Relaxed surfaces of GdCoGa2 (Cmcm)

Miller indices refer to the conventional cell with roughly a = 4.1 Å, b = 10.1 Å, c = 6.6 Å. A slab's termination, or an adsorbate's site, needn't be the most stable one. Unless it was free, the lattice is the bulk crystal's, which may come from another functional.

A (100) slab (8 Co, 16 Ga and 8 Gd atoms, net moment 57.8 μB), relaxed in r2SCAN:
32
Lattice="6.8077 0 0 0 10.1137 0 0 0 21.4417" pbc="T T F"
Gd 5.106 4.477 7.633
Gd 1.702 5.637 7.633
Co 1.702 2.89 7.694
Co 5.106 7.224 7.694
Ga 3.805 1.678 7.767
Ga 6.407 1.678 7.767
Ga 0.401 8.435 7.767
Ga 3.003 8.435 7.767
Gd 1.702 0.741 9.66
Ga 0.364 3.639 9.684
Ga 3.039 3.639 9.684
Ga 3.768 6.474 9.684
Ga 6.443 6.474 9.684
Gd 5.106 9.373 9.66
Co 5.106 2.144 9.781
Co 1.702 7.969 9.781
Co 1.702 2.913 11.661
Co 5.106 7.201 11.661
Ga 3.768 1.418 11.757
Ga 6.443 1.418 11.757
Gd 5.106 4.316 11.782
Gd 1.702 5.798 11.782
Ga 0.364 8.696 11.757
Ga 3.039 8.696 11.757
Co 5.106 2.167 13.748
Ga 0.401 3.379 13.675
Ga 3.003 3.379 13.675
Ga 3.805 6.735 13.675
Ga 6.407 6.735 13.675
Co 1.702 7.947 13.748
Gd 1.702 0.58 13.809
Gd 5.106 9.533 13.809

A (100) slab with F added as an adsorbate (8 Co, 1 F, 16 Ga and 8 Gd atoms, net moment 57.2 μB), relaxed in r2SCAN with the first 16 atoms held:
33
Lattice="6.8077 0 0 0 10.1137 0 0 0 21.4417" pbc="T T F"
Co 1.702 2.89 6.444
Gd 5.106 4.477 6.383
Gd 1.702 5.637 6.383
Co 5.106 7.224 6.444
Ga 3.805 1.678 6.517
Ga 6.407 1.678 6.517
Ga 0.401 8.435 6.517
Ga 3.003 8.435 6.517
Gd 1.702 0.741 8.41
Ga 0.364 3.639 8.434
Ga 3.039 3.639 8.434
Ga 3.768 6.474 8.434
Ga 6.443 6.474 8.434
Gd 5.106 9.373 8.41
Co 5.106 2.144 8.531
Co 1.702 7.969 8.531
Co 1.719 2.895 10.389
Co 5.088 7.219 10.389
Ga 3.745 1.359 10.526
Ga 6.448 1.394 10.53
Gd 5.09 4.315 10.531
Gd 1.718 5.798 10.531
Ga 0.36 8.72 10.529
Ga 3.062 8.755 10.526
Co 5.09 2.228 12.411
Ga 2.982 3.366 12.415
Ga 0.401 3.453 12.356
Ga 6.406 6.659 12.356
Ga 3.825 6.751 12.415
Co 1.716 7.887 12.411
Gd 1.617 0.597 12.732
Gd 5.19 9.517 12.731
F 6.807 0.002 14.153
